Relaxed crystal structures

Bi8IrSi7O28 (P1), relaxed in r2SCAN:
{"group": "P1", "cell": {"a": 9.081, "b": 7.255, "c": 10.137, "alpha": 74.69, "beta": 77.99, "gamma": 72.1}, "sites": [["Bi", "1a", 0.556, 0.944, 0.25], ["Bi", "1a", 0.9507, 0.5553, 0.1931], ["Bi", "1a", 0.8068, 0.2324, 0.4888], ["Bi", "1a", 0.1801, 0.8295, 0.4495], ["Bi", "1a", 0.0763, 0.4509, 0.7377], ["Bi", "1a", 0.4616, 0.0778, 0.7015], ["Bi", "1a", 0.3077, 0.7153, -0.0059], ["Bi", "1a", 0.6926, 0.327, -0.0533], ["Ir", "1a", 0.7624, 0.7342, 0.5269], ["Si", "1a", 0.9802, 1.0354, 0.1783], ["Si", "1a", 0.0116, -0.0023, 0.7664], ["Si", "1a", 0.2256, 0.2834, 0.4246], ["Si", "1a", 0.2662, 0.2379, 0.0249], ["Si", "1a", 0.4577, 0.5637, 0.6759], ["Si", "1a", 0.4979, 0.4793, 0.271], ["Si", "1a", 0.734, 0.7889, 0.9301], ["O", "1a", 0.129, 0.1283, 0.1059], ["O", "1a", 0.7743, 0.6143, 0.3789], ["O", "1a", 0.9486, 1.046, 0.3404], ["O", "1a", 0.9752, 0.6578, 0.5382], ["O", "1a", 0.8271, 0.15, 0.1072], ["O", "1a", 0.0454, 0.7992, 0.171], ["O", "1a", 0.7169, 0.9628, 0.602], ["O", "1a", 0.328, 0.4305, 0.3275], ["O", "1a", 0.0339, -0.0087, 0.6035], ["O", "1a", 0.2173, 0.2867, 0.5862], ["O", "1a", 0.1716, 0.8924, 0.8308], ["O", "1a", 0.0571, 0.3575, 0.3724], ["O", "1a", 0.315, 0.0567, 0.405], ["O", "1a", 0.9399, 0.2315, 0.778], ["O", "1a", 0.5423, 0.7338, 0.5758], ["O", "1a", 0.2834, 0.2376, 0.8611], ["O", "1a", 0.4567, 0.5704, 0.8356], ["O", "1a", 0.4277, 0.131, 0.0869], ["O", "1a", 0.2856, 0.6203, 0.6312], ["O", "1a", 0.5577, 0.3368, 0.6616], ["O", "1a", 0.1967, 0.4707, 0.0407], ["O", "1a", 0.8712, 0.8957, 0.8487], ["O", "1a", 0.5332, 0.4817, 0.1059], ["O", "1a", 0.7229, 0.7896, 0.093], ["O", "1a", 0.6283, 0.3142, 0.3542], ["O", "1a", 0.564, 0.8965, 0.8818], ["O", "1a", 0.803, 0.5605, 0.9075], ["O", "1a", 0.4505, 0.7096, 0.2898]]}

Bi7NbSi8O28 (P1), relaxed in HSEsol:
{"group": "P1", "cell": {"a": 7.304, "b": 8.291, "c": 10.257, "alpha": 78.29, "beta": 77.09, "gamma": 73.18}, "sites": [["Nb", "1a", 0.5628, 0.9363, 0.2465], ["Bi", "1a", 0.944, 0.5655, 0.2656], ["Bi", "1a", 0.7933, 0.1865, 0.4796], ["Bi", "1a", 0.2081, 0.8238, 0.5139], ["Bi", "1a", 0.0585, 0.438, 0.7412], ["Bi", "1a", 0.4522, 0.056, 0.7648], ["Bi", "1a", 0.2969, 0.6739, -0.0205], ["Bi", "1a", 0.7054, 0.302, 0.024], ["Si", "1a", 0.7521, 0.7575, 0.5433], ["Si", "1a", 1.0152, 0.9772, 0.2094], ["Si", "1a", -0.0136, 0.0163, 0.7874], ["Si", "1a", 0.2571, 0.255, 0.4517], ["Si", "1a", 0.2491, 0.2515, 0.0453], ["Si", "1a", 0.5241, 0.4781, 0.7137], ["Si", "1a", 0.4813, 0.5374, 0.2829], ["Si", "1a", 0.7517, 0.7407, 0.9641], ["O", "1a", 0.1111, 0.1256, 0.1189], ["O", "1a", 0.7322, 0.7649, 0.3883], ["O", "1a", 1.0282, 0.9701, 0.3668], ["O", "1a", 0.9812, 0.6907, 0.5589], ["O", "1a", 0.7868, 0.0486, 0.1947], ["O", "1a", 0.1089, 0.7961, 0.1581], ["O", "1a", 0.6446, 0.9405, 0.5886], ["O", "1a", 0.3407, 0.4217, 0.3787], ["O", "1a", -0.024, 0.0283, 0.6282], ["O", "1a", 0.274, 0.2256, 0.6109], ["O", "1a", 0.2139, 0.9346, 0.7998], ["O", "1a", 0.0262, 0.318, 0.4406], ["O", "1a", 0.3676, 0.0878, 0.3813], ["O", "1a", 0.8985, 0.1973, 0.8408], ["O", "1a", 0.6535, 0.6112, 0.6378], ["O", "1a", 0.2432, 0.2738, 0.884], ["O", "1a", 0.5278, 0.4548, 0.8747], ["O", "1a", 0.4697, 0.1573, 0.0747], ["O", "1a", 0.2994, 0.5667, 0.6943], ["O", "1a", 0.6136, 0.3002, 0.6568], ["O", "1a", 0.1614, 0.434, 0.0953], ["O", "1a", 0.866, 0.8811, 0.875], ["O", "1a", 0.4797, 0.5312, 0.1262], ["O", "1a", 0.7455, 0.7439, 0.124], ["O", "1a", 0.7024, 0.4418, 0.3067], ["O", "1a", 0.5327, 0.8055, 0.9299], ["O", "1a", 0.8646, 0.5547, 0.9232], ["O", "1a", 0.407, 0.7302, 0.3184]]}

Bi8PtSi7O28 (P1), relaxed in r2SCAN:
{"group": "P1", "cell": {"a": 9.169, "b": 7.234, "c": 10.143, "alpha": 74.4, "beta": 77.89, "gamma": 71.83}, "sites": [["Bi", "1a", 0.556, 0.944, 0.25], ["Bi", "1a", 0.9495, 0.5595, 0.1949], ["Bi", "1a", 0.8019, 0.2407, 0.4878], ["Bi", "1a", 0.182, 0.8373, 0.4504], ["Bi", "1a", 0.0867, 0.4474, 0.7407], ["Bi", "1a", 0.4721, 0.0745, 0.6982], ["Bi", "1a", 0.3067, 0.7162, -0.0056], ["Bi", "1a", 0.6974, 0.3338, -0.0532], ["Pt", "1a", 0.7685, 0.7385, 0.5216], ["Si", "1a", 0.9813, 1.0395, 0.1795], ["Si", "1a", 0.0108, 0.0008, 0.7681], ["Si", "1a", 0.2255, 0.2897, 0.4236], ["Si", "1a", 0.2662, 0.2389, 0.0265], ["Si", "1a", 0.463, 0.5699, 0.6739], ["Si", "1a", 0.4974, 0.4792, 0.2721], ["Si", "1a", 0.7341, 0.7959, 0.9301], ["O", "1a", 0.1309, 0.1286, 0.1083], ["O", "1a", 0.7713, 0.6043, 0.3776], ["O", "1a", 0.9489, 1.0525, 0.3409], ["O", "1a", 0.9769, 0.6592, 0.5312], ["O", "1a", 0.8305, 0.1577, 0.1071], ["O", "1a", 0.0442, 0.8023, 0.173], ["O", "1a", 0.7161, 0.9688, 0.6043], ["O", "1a", 0.3273, 0.4344, 0.3232], ["O", "1a", 0.0335, -0.0086, 0.6059], ["O", "1a", 0.2198, 0.2928, 0.5844], ["O", "1a", 0.1667, 0.8854, 0.8351], ["O", "1a", 0.0582, 0.3633, 0.3726], ["O", "1a", 0.3136, 0.0602, 0.4055], ["O", "1a", 0.9476, 0.236, 0.7799], ["O", "1a", 0.5464, 0.7427, 0.575], ["O", "1a", 0.2806, 0.2391, 0.8626], ["O", "1a", 0.4587, 0.577, 0.8343], ["O", "1a", 0.4269, 0.1304, 0.0875], ["O", "1a", 0.2927, 0.6258, 0.6283], ["O", "1a", 0.5622, 0.3409, 0.662], ["O", "1a", 0.1982, 0.4725, 0.0414], ["O", "1a", 0.8647, 0.9117, 0.8493], ["O", "1a", 0.5369, 0.4832, 0.1067], ["O", "1a", 0.7222, 0.7951, 0.0933], ["O", "1a", 0.6211, 0.3081, 0.3598], ["O", "1a", 0.5645, 0.9002, 0.8827], ["O", "1a", 0.8068, 0.5673, 0.9072], ["O", "1a", 0.4505, 0.71, 0.2922]]}

Bi8PdSi7O28 (P1), relaxed in r2SCAN:
{"group": "P1", "cell": {"a": 9.089, "b": 7.237, "c": 10.146, "alpha": 74.82, "beta": 77.98, "gamma": 72.09}, "sites": [["Bi", "1a", 0.556, 0.944, 0.25], ["Bi", "1a", 0.9482, 0.5638, 0.1922], ["Bi", "1a", 0.8026, 0.2457, 0.4862], ["Bi", "1a", 0.1781, 0.8335, 0.4511], ["Bi", "1a", 0.084, 0.4478, 0.7413], ["Bi", "1a", 0.4696, 0.0754, 0.6948], ["Bi", "1a", 0.3078, 0.7205, -0.0081], ["Bi", "1a", 0.6931, 0.3299, -0.0531], ["Pd", "1a", 0.7699, 0.7446, 0.5208], ["Si", "1a", 0.9803, 1.0406, 0.1788], ["Si", "1a", 0.0106, 0.0012, 0.7659], ["Si", "1a", 0.223, 0.2887, 0.4232], ["Si", "1a", 0.2664, 0.2417, 0.0253], ["Si", "1a", 0.4626, 0.5703, 0.6737], ["Si", "1a", 0.4962, 0.4823, 0.2698], ["Si", "1a", 0.7329, 0.7932, 0.9277], ["O", "1a", 0.1288, 0.134, 0.1082], ["O", "1a", 0.7697, 0.6264, 0.3703], ["O", "1a", 0.9473, 1.0478, 0.3416], ["O", "1a", 0.9809, 0.6551, 0.5377], ["O", "1a", 0.8274, 0.1561, 0.1078], ["O", "1a", 0.046, 0.8048, 0.1693], ["O", "1a", 0.7156, 0.9804, 0.5967], ["O", "1a", 0.3272, 0.432, 0.3247], ["O", "1a", 0.0316, -0.0036, 0.603], ["O", "1a", 0.2174, 0.2911, 0.5843], ["O", "1a", 0.1694, 0.8895, 0.8301], ["O", "1a", 0.0548, 0.3663, 0.3709], ["O", "1a", 0.3104, 0.0603, 0.4034], ["O", "1a", 0.9435, 0.2351, 0.7796], ["O", "1a", 0.5453, 0.7441, 0.5786], ["O", "1a", 0.2811, 0.2389, 0.8621], ["O", "1a", 0.4576, 0.5715, 0.8354], ["O", "1a", 0.4285, 0.133, 0.0857], ["O", "1a", 0.2903, 0.6255, 0.6286], ["O", "1a", 0.5621, 0.3429, 0.6588], ["O", "1a", 0.198, 0.4753, 0.0403], ["O", "1a", 0.867, 0.905, 0.8469], ["O", "1a", 0.5339, 0.4863, 0.1047], ["O", "1a", 0.7202, 0.7954, 0.0903], ["O", "1a", 0.6253, 0.3166, 0.3539], ["O", "1a", 0.5635, 0.8984, 0.8782], ["O", "1a", 0.8039, 0.5647, 0.9049], ["O", "1a", 0.4465, 0.7133, 0.2896]]}

Bi7RhSi8O28 (P1), relaxed in r2SCAN:
{"group": "P1", "cell": {"a": 7.338, "b": 8.257, "c": 10.365, "alpha": 78.09, "beta": 76.87, "gamma": 72.65}, "sites": [["Rh", "1a", 0.5703, 0.9224, 0.2507], ["Bi", "1a", 0.9536, 0.5586, 0.2688], ["Bi", "1a", 0.7921, 0.1844, 0.4803], ["Bi", "1a", 0.216, 0.8228, 0.5079], ["Bi", "1a", 0.0548, 0.4379, 0.745], ["Bi", "1a", 0.4533, 0.0544, 0.7672], ["Bi", "1a", 0.2942, 0.6726, -0.0202], ["Bi", "1a", 0.7023, 0.2929, 0.0287], ["Si", "1a", 0.7495, 0.7568, 0.5413], ["Si", "1a", 1.0008, 0.9773, 0.2143], ["Si", "1a", -0.0123, 0.0126, 0.7864], ["Si", "1a", 0.266, 0.2479, 0.4526], ["Si", "1a", 0.2447, 0.2393, 0.0516], ["Si", "1a", 0.5211, 0.4779, 0.7166], ["Si", "1a", 0.4867, 0.5353, 0.2808], ["Si", "1a", 0.7479, 0.7422, 0.9693], ["O", "1a", 0.0859, 0.1304, 0.1195], ["O", "1a", 0.7186, 0.763, 0.3886], ["O", "1a", 1.0256, 0.9704, 0.3676], ["O", "1a", 0.9807, 0.6819, 0.5486], ["O", "1a", 0.7668, 0.0567, 0.2116], ["O", "1a", 0.0989, 0.7978, 0.1597], ["O", "1a", 0.651, 0.9419, 0.5872], ["O", "1a", 0.3522, 0.4148, 0.3788], ["O", "1a", -0.0198, 0.0255, 0.628], ["O", "1a", 0.2715, 0.2273, 0.6127], ["O", "1a", 0.2149, 0.9282, 0.8011], ["O", "1a", 0.0364, 0.3123, 0.4362], ["O", "1a", 0.3759, 0.0699, 0.3934], ["O", "1a", 0.9008, 0.1952, 0.8403], ["O", "1a", 0.6466, 0.6143, 0.6391], ["O", "1a", 0.2444, 0.2681, 0.8898], ["O", "1a", 0.5271, 0.4541, 0.8761], ["O", "1a", 0.4625, 0.1309, 0.0833], ["O", "1a", 0.2951, 0.5666, 0.6997], ["O", "1a", 0.6123, 0.2982, 0.6609], ["O", "1a", 0.1681, 0.4239, 0.1021], ["O", "1a", 0.8624, 0.8798, 0.8735], ["O", "1a", 0.4821, 0.5265, 0.1267], ["O", "1a", 0.7455, 0.7509, 0.1266], ["O", "1a", 0.7089, 0.4408, 0.3034], ["O", "1a", 0.5289, 0.8053, 0.9349], ["O", "1a", 0.8626, 0.5508, 0.9357], ["O", "1a", 0.4026, 0.7328, 0.3121]]}

Bi7TaSi8O28 (P1), relaxed in r2SCAN:
{"group": "P1", "cell": {"a": 8.005, "b": 7.749, "c": 10.539, "alpha": 79.16, "beta": 79.51, "gamma": 72.76}, "sites": [["Ta", "1a", 0.5552, 0.9305, 0.2497], ["Bi", "1a", 0.9426, 0.5345, 0.2525], ["Bi", "1a", 0.8105, 0.1994, 0.5222], ["Bi", "1a", 0.1722, 0.7884, 0.4918], ["Bi", "1a", 0.1017, 0.526, 0.8226], ["Bi", "1a", 0.4178, 0.0738, 0.7434], ["Bi", "1a", 0.2819, 0.691, -0.0062], ["Bi", "1a", 0.703, 0.3143, -0.0163], ["Si", "1a", 0.7526, 0.7644, 0.5325], ["Si", "1a", 0.9543, 0.9908, 0.225], ["Si", "1a", -0.012, -0.0017, 0.7895], ["Si", "1a", 0.2659, 0.2617, 0.4402], ["Si", "1a", 0.2243, 0.2109, 0.0703], ["Si", "1a", 0.5119, 0.513, 0.7029], ["Si", "1a", 0.5068, 0.5041, 0.2836], ["Si", "1a", 0.7254, 0.7553, 0.9616], ["O", "1a", 0.0525, 0.1268, 0.1179], ["O", "1a", 0.7094, 0.7807, 0.3843], ["O", "1a", 0.9708, 1.0107, 0.3726], ["O", "1a", 0.9626, 0.6679, 0.5336], ["O", "1a", 0.7447, 0.0609, 0.2047], ["O", "1a", 0.0531, 0.7821, 0.1996], ["O", "1a", 0.6771, 0.9654, 0.579], ["O", "1a", 0.3468, 0.4376, 0.3838], ["O", "1a", 0.0171, -0.0335, 0.6358], ["O", "1a", 0.2533, 0.2113, 0.5951], ["O", "1a", 0.1788, 0.941, 0.8405], ["O", "1a", 0.0661, 0.3229, 0.4021], ["O", "1a", 0.3924, 0.0823, 0.3725], ["O", "1a", 0.8714, 0.2035, 0.8009], ["O", "1a", 0.6559, 0.6183, 0.626], ["O", "1a", 0.2542, 0.2507, 0.9103], ["O", "1a", 0.5093, 0.4904, 0.862], ["O", "1a", 0.4059, 0.0745, 0.1176], ["O", "1a", 0.3163, 0.6327, 0.6705], ["O", "1a", 0.552, 0.3113, 0.6642], ["O", "1a", 0.1751, 0.405, 0.1231], ["O", "1a", 0.875, 0.8524, 0.8718], ["O", "1a", 0.511, 0.4777, 0.1347], ["O", "1a", 0.7082, 0.7877, 0.1114], ["O", "1a", 0.6938, 0.4016, 0.338], ["O", "1a", 0.5432, 0.8206, 0.904], ["O", "1a", 0.8269, 0.5337, 0.9628], ["O", "1a", 0.4469, 0.7266, 0.2921]]}
